Relaxed surfaces of PdPtS2 (P42/m)

Miller indices refer to the conventional cell with roughly a = 6.4 Å, c = 6.6 Å. A slab's termination, or an adsorbate's site, needn't be the most stable one. Unless it was free, the lattice is the bulk crystal's, which may come from another functional.

A (120) slab (32 Pd, 32 Pt and 64 S atoms), relaxed in r2SCAN:
128
Lattice="13.2128 0 0 0 14.4596 0 0 0 25.8476" pbc="T T F"
Pd 0 10.961 7.751
S 4.835 8.984 7.95
S 8.377 8.984 7.95
S 1.668 9.129 7.921
S 11.545 9.129 7.921
S 1.585 2.164 8.243
S 4.966 2.217 8.198
S 8.246 2.217 8.198
S 11.628 2.164 8.243
Pt 0 6.315 8.228
Pd 3.202 7.336 8.336
Pd 10.011 7.336 8.336
Pt 3.231 3.685 8.591
Pt 9.982 3.685 8.591
Pt 3.338 10.65 8.648
Pt 9.875 10.65 8.648
S 5.075 12.159 8.806
S 8.138 12.159 8.806
Pd 1.722 14.444 8.849
Pd 11.491 14.444 8.849
Pd 4.794 0.001 8.857
Pd 8.419 0.001 8.857
S 4.518 5.578 8.873
S 8.695 5.578 8.873
S 1.56 12.129 8.98
S 11.653 12.129 8.98
S 1.839 5.554 9.109
S 11.374 5.554 9.109
Pt 6.606 5.761 9.456
Pt 6.606 8.609 9.471
Pt 0 8.712 9.564
Pd 6.606 2.94 9.727
Pd 0 2.844 9.799
Pt 6.606 11.58 10.467
Pt 0 11.597 10.698
S 1.784 0.255 11.15
S 4.801 0.267 11.115
S 8.412 0.267 11.115
S 11.429 0.255 11.15
S 5.063 8.151 11.203
S 8.15 8.151 11.203
S 1.52 8.163 11.264
S 11.693 8.163 11.264
Pd 4.76 5.818 11.363
Pd 8.452 5.818 11.363
Pt 3.294 2.013 11.46
Pt 9.919 2.013 11.46
S 5.093 3.47 11.513
S 8.119 3.47 11.513
Pd 1.69 5.817 11.456
Pd 11.523 5.817 11.456
Pt 3.31 9.616 11.516
Pt 9.903 9.616 11.516
S 1.478 3.458 11.566
S 11.734 3.458 11.566
Pd 3.309 13.018 11.585
Pd 9.904 13.018 11.585
S 4.845 11.325 12.015
S 8.368 11.325 12.015
S 1.827 11.32 12.121
S 11.385 11.32 12.121
Pt 6.606 14.43 12.542
Pt 0 14.392 12.604
Pd 6.606 8.655 12.887
Pd 0 8.697 12.961
Pt 6.606 2.959 13.244
Pt 0 2.921 13.305
S 4.779 6.031 13.727
S 8.434 6.031 13.727
S 1.762 6.027 13.833
S 11.451 6.027 13.833
Pd 3.297 4.333 14.263
Pd 9.916 4.333 14.263
Pt 3.297 7.735 14.332
Pt 9.916 7.735 14.332
S 1.513 13.882 14.334
S 5.128 13.894 14.281
S 8.085 13.894 14.281
S 11.7 13.882 14.334
Pt 3.313 0.879 14.388
Pt 9.9 0.879 14.388
Pd 4.917 11.535 14.392
Pd 8.296 11.535 14.392
Pd 1.846 11.533 14.485
Pd 11.367 11.533 14.485
S 1.543 9.201 14.645
S 5.086 9.188 14.584
S 8.126 9.188 14.584
S 11.669 9.201 14.645
S 1.805 2.625 14.733
S 4.822 2.637 14.698
S 8.39 2.637 14.698
S 11.407 2.625 14.733
Pt 6.606 5.754 15.149
Pt 0 5.772 15.381
Pd 6.606 0.048 16.048
Pd 0 14.411 16.121
Pt 6.606 8.639 16.284
Pt 0 8.742 16.377
Pt 0 11.59 16.391
S 4.768 11.797 16.739
S 8.445 11.797 16.739
S 5.046 5.222 16.867
S 8.166 5.222 16.867
Pd 1.813 2.891 16.991
Pd 4.884 2.907 16.998
Pd 8.329 2.907 16.998
Pd 11.4 2.891 16.991
S 1.532 5.192 17.041
S 11.681 5.192 17.041
S 2.089 11.774 16.975
S 11.124 11.774 16.975
Pt 3.269 6.701 17.2
Pt 9.944 6.701 17.2
Pt 3.375 13.667 17.257
Pt 9.838 13.667 17.257
Pd 3.405 10.016 17.512
Pd 9.808 10.016 17.512
S 1.64 0.675 17.649
S 5.021 0.727 17.605
S 8.192 0.727 17.605
S 11.573 0.675 17.649
Pt 6.606 11.036 17.619
S 4.939 8.223 17.927
S 8.274 8.223 17.927
S 1.771 8.368 17.898
S 11.442 8.368 17.898
Pd 6.606 6.39 18.097

A (120) slab (32 Pd, 32 Pt and 64 S atoms), relaxed in r2SCAN with the first 56 atoms held:
128
Lattice="13.2128 0 0 0 14.4596 0 0 0 25.3188" pbc="T T F"
Pt 0 11.602 10.561
Pt 6.606 11.602 10.561
S 1.797 0.246 10.934
S 4.81 0.246 10.934
S 8.403 0.246 10.934
S 11.416 0.246 10.934
S 1.507 8.132 11.232
S 5.1 8.132 11.232
S 8.113 8.132 11.232
S 11.706 8.132 11.232
Pt 3.303 1.975 11.443
Pt 9.91 1.975 11.443
Pd 1.652 5.784 11.478
Pd 4.955 5.784 11.478
Pd 8.258 5.784 11.478
Pd 11.561 5.784 11.478
Pt 3.303 9.593 11.513
Pt 9.91 9.593 11.513
Pd 3.303 13.014 11.478
Pd 9.91 13.014 11.478
S 1.507 3.436 11.724
S 5.1 3.436 11.724
S 8.113 3.436 11.724
S 11.706 3.436 11.724
S 1.797 11.322 12.022
S 4.81 11.322 12.022
S 8.403 11.322 12.022
S 11.416 11.322 12.022
Pt 0 14.425 12.395
Pt 6.606 14.425 12.395
Pd 0 8.676 12.924
Pd 6.606 8.676 12.924
Pt 0 2.927 13.453
Pt 6.606 2.927 13.453
S 1.797 6.03 13.826
S 4.81 6.03 13.826
S 8.403 6.03 13.826
S 11.416 6.03 13.826
S 1.507 13.915 14.124
S 5.1 13.915 14.124
S 8.113 13.915 14.124
S 11.706 13.915 14.124
Pt 3.303 7.759 14.335
Pt 9.91 7.759 14.335
Pt 3.303 0.917 14.405
Pt 9.91 0.917 14.405
Pd 3.303 4.338 14.37
Pd 9.91 4.338 14.37
Pd 1.652 11.568 14.37
Pd 4.955 11.568 14.37
Pd 8.258 11.568 14.37
Pd 11.561 11.568 14.37
S 1.507 9.22 14.616
S 5.1 9.22 14.616
S 8.113 9.22 14.616
S 11.706 9.22 14.616
Pd 0.021 10.735 7.724
Pd 6.639 10.777 7.686
S 4.847 5.442 7.753
S 4.957 9.074 7.829
S 11.522 8.942 7.868
S 1.722 8.957 7.878
S 8.303 8.98 7.883
Pd 3.457 7.238 8.051
S 5.153 2.141 8.189
S 8.206 2.223 8.284
S 11.676 2.27 8.284
Pd 9.895 7.241 8.348
S 1.667 2.293 8.353
Pt 3.496 3.668 8.515
Pt 3.308 10.57 8.583
Pt 9.928 10.556 8.583
Pd 1.684 0.034 8.681
Pd 11.582 0.024 8.682
Pt 9.911 3.664 8.731
Pd 4.946 14.409 8.674
Pd 8.326 14.449 8.681
S 1.544 12.083 8.814
S 5.074 12.067 8.808
S 8.18 12.08 8.824
S 11.685 12.076 8.802
Pt 0.166 5.701 8.894
S 8.536 5.531 9.033
S 2.344 5.58 9.182
S 11.223 5.557 9.173
Pt 6.353 5.715 9.326
Pt 0.021 8.476 9.456
Pt 6.589 8.544 9.486
Pd 6.612 2.912 9.892
Pd 0.039 2.996 9.881
S 1.809 2.639 14.829
S 4.794 2.643 14.829
S 8.419 2.645 14.827
S 11.404 2.639 14.836
Pt 0 5.818 15.378
Pt 6.606 5.829 15.379
Pd 6.619 0.059 15.91
Pd 0.001 14.425 15.954
Pt 6.599 8.62 16.334
Pt 13.197 8.809 16.37
Pt 13.045 11.66 16.491
S 4.84 11.815 16.697
S 8.62 11.871 16.665
S 2.053 11.819 16.774
Pd 8.353 2.97 17.045
S 1.536 5.245 17.047
S 5.056 5.263 17.046
S 8.151 5.271 17.046
S 11.68 5.262 17.047
Pd 1.76 2.917 17.057
Pd 4.872 2.957 17.052
Pd 11.48 2.95 17.063
Pt 3.392 13.697 17.117
Pt 3.287 6.743 17.203
Pt 9.919 6.745 17.194
Pt 9.93 13.716 17.288
Pd 3.413 10.073 17.404
S 1.633 0.645 17.545
S 8.184 0.728 17.512
Pt 6.763 11.064 17.484
S 5.075 0.719 17.557
S 11.671 0.715 17.604
Pd 9.799 10.102 17.606
S 11.282 11.873 17.787
S 4.88 8.321 17.908
S 8.311 8.302 17.902
S 11.432 8.416 17.905
S 1.785 8.457 17.869

A (121) slab (16 Pd, 16 Pt and 32 S atoms), relaxed in r2SCAN:
64
Lattice="9.2445 0 0 0.1978 11.2799 0 0 0 24.4329" pbc="T T F"
S 5.056 8.149 7.195
S 8.961 2.732 7.381
S 2.606 10.256 7.795
Pd 1.161 0.98 7.856
Pt 3.584 6.644 8.012
S 6.911 5.258 8.112
Pd 6.95 1.953 8.222
Pd 7.123 7.617 8.164
S 7.282 9.981 8.314
Pt 4.918 10.206 8.26
Pt 9.203 4.836 8.371
S 2.26 4.782 8.649
Pt 1.462 8.572 8.846
Pd 3.501 2.854 9.058
S 4.989 1.072 9.152
S 9.068 6.983 9.284
S 0.353 0.629 9.925
S 4.462 6.578 10.051
Pd 5.956 4.794 10.215
S 7.183 2.787 10.335
Pt 8.224 10.294 10.431
Pt 0.2 2.757 10.848
S 2.376 9.041 10.844
Pd 2.353 0.066 10.948
Pd 2.493 5.69 10.861
Pt 4.692 8.709 10.878
S 2.504 2.374 11.078
Pt 5.91 1.071 11.315
S 6.953 8.621 11.396
Pd 8.253 6.655 11.501
S 0.519 4.868 11.792
S 4.546 10.772 11.994
S 5.094 4.373 12.439
S 9.121 10.278 12.641
Pd 1.387 8.491 12.931
S 2.687 6.524 13.037
Pt 3.532 2.794 13.118
S 6.938 1.491 13.355
Pd 7.089 3.8 13.485
Pt 9.242 1.109 13.585
S 7.265 6.105 13.589
Pt 4.948 6.437 13.555
Pd 7.147 9.456 13.572
Pt 1.416 4.851 14.002
S 2.259 1.078 14.098
Pd 3.684 10.352 14.218
S 5.178 8.567 14.382
S 9.089 3.236 14.508
S 0.572 8.163 15.149
S 4.453 2.794 15.281
Pd 5.942 1.011 15.375
Pt 8.178 6.573 15.587
S 7.38 10.363 15.784
S 2.358 5.164 16.119
Pt 0.437 10.31 16.062
Pd 2.492 1.913 16.211
Pt 4.722 4.94 16.173
Pd 2.517 7.528 16.269
S 2.729 9.888 16.321
Pt 6.056 8.502 16.421
Pd 8.282 2.886 16.577
S 7.034 4.89 16.638
S 0.482 1.133 17.052
S 4.584 6.997 17.238

A (110) slab (12 Pd, 12 Pt and 24 S atoms), relaxed in r2SCAN with the first 22 atoms held:
48
Lattice="6.6064 0 0 0 9.145 0 0 0 27.9975" pbc="T T F"
S 1.507 0.509 11.694
S 5.1 0.509 11.694
Pd 0 2.286 11.713
S 1.507 4.064 11.731
S 5.1 4.064 11.731
Pd 3.303 6.859 11.713
Pt 0 5.543 12.761
Pt 3.303 3.335 13.029
S 1.797 6.84 13.49
S 4.81 6.84 13.49
Pd 1.652 0 13.999
Pd 4.955 0 13.999
S 1.797 2.305 14.508
S 4.81 2.305 14.508
Pt 3.303 5.81 14.969
Pt 0 3.603 15.236
Pd 3.303 2.286 16.285
S 1.507 5.081 16.266
S 5.1 5.081 16.266
Pd 0 6.859 16.285
S 1.507 8.636 16.304
S 5.1 8.636 16.304
S 1.536 8.635 7.164
S 5.07 8.635 7.164
Pd 0 7.17 8.039
Pt 0 0.991 8.223
Pt 3.303 7.909 8.486
S 1.785 2.31 8.841
S 4.821 2.31 8.841
Pd 1.553 4.488 9.498
Pd 5.054 4.488 9.498
S 1.739 6.815 9.897
S 4.868 6.815 9.897
Pt 3.303 1.242 10.285
Pt 0 8.162 10.734
Pt 0 0.977 17.356
Pt 3.303 7.861 17.575
S 1.767 2.307 18.078
S 4.84 2.307 18.078
Pd 1.592 4.586 18.499
Pd 5.014 4.586 18.499
S 1.746 6.86 19.069
S 4.861 6.86 19.069
Pt 3.303 1.374 19.552
Pt 0 8.261 19.778
Pd 3.303 7.759 20.555
S 1.711 0.282 20.915
S 4.896 0.282 20.915

A (101) slab (12 Pd, 12 Pt and 24 S atoms), relaxed in r2SCAN:
48
Lattice="6.4665 0 0 0 9.2445 0 0 0 27.8731" pbc="T T F"
S 4.539 4.486 7.367
S 5.075 9.025 7.368
Pt 4.81 6.777 7.452
Pt 3.458 1.076 8.429
Pd 6.39 3.584 8.401
S 1.281 7.355 9.111
Pd 0.054 0.087 9.233
S 2.009 2.729 9.181
Pd 3.186 4.724 9.303
S 5.226 1.988 9.478
S 4.424 6.647 9.612
Pt 3.007 8.256 10.427
Pd 0 5.949 10.531
S 1.243 0.312 11.232
S 1.984 4.914 11.287
Pt 1.676 2.599 11.493
Pt 4.772 2.316 11.746
S 4.466 0.003 11.969
S 5.185 4.592 12.007
Pt 3.425 5.901 12.838
Pd 6.455 8.256 12.763
S 1.264 2.87 13.773
S 1.988 7.482 13.79
Pd 3.233 0.198 13.937
Pd 0 4.82 13.937
S 4.479 2.158 14.083
S 5.203 6.77 14.1
Pt 3.041 3.739 15.035
Pd 0.011 1.384 15.11
S 2 0.393 15.904
S 1.281 5.048 15.866
Pt 1.695 7.324 16.127
Pt 4.791 7.042 16.38
S 5.224 0.083 16.641
S 4.482 4.726 16.586
Pd 0 3.691 17.342
Pt 3.46 1.384 17.447
S 2.043 2.993 18.261
S 1.24 7.652 18.395
Pd 6.413 0.308 18.64
Pd 3.28 4.916 18.57
S 4.458 6.911 18.692
S 5.185 2.285 18.762
Pt 3.008 8.564 19.444
Pd 0.076 6.056 19.472
Pt 1.656 2.863 20.421
S 1.391 0.615 20.505
S 1.928 5.154 20.506
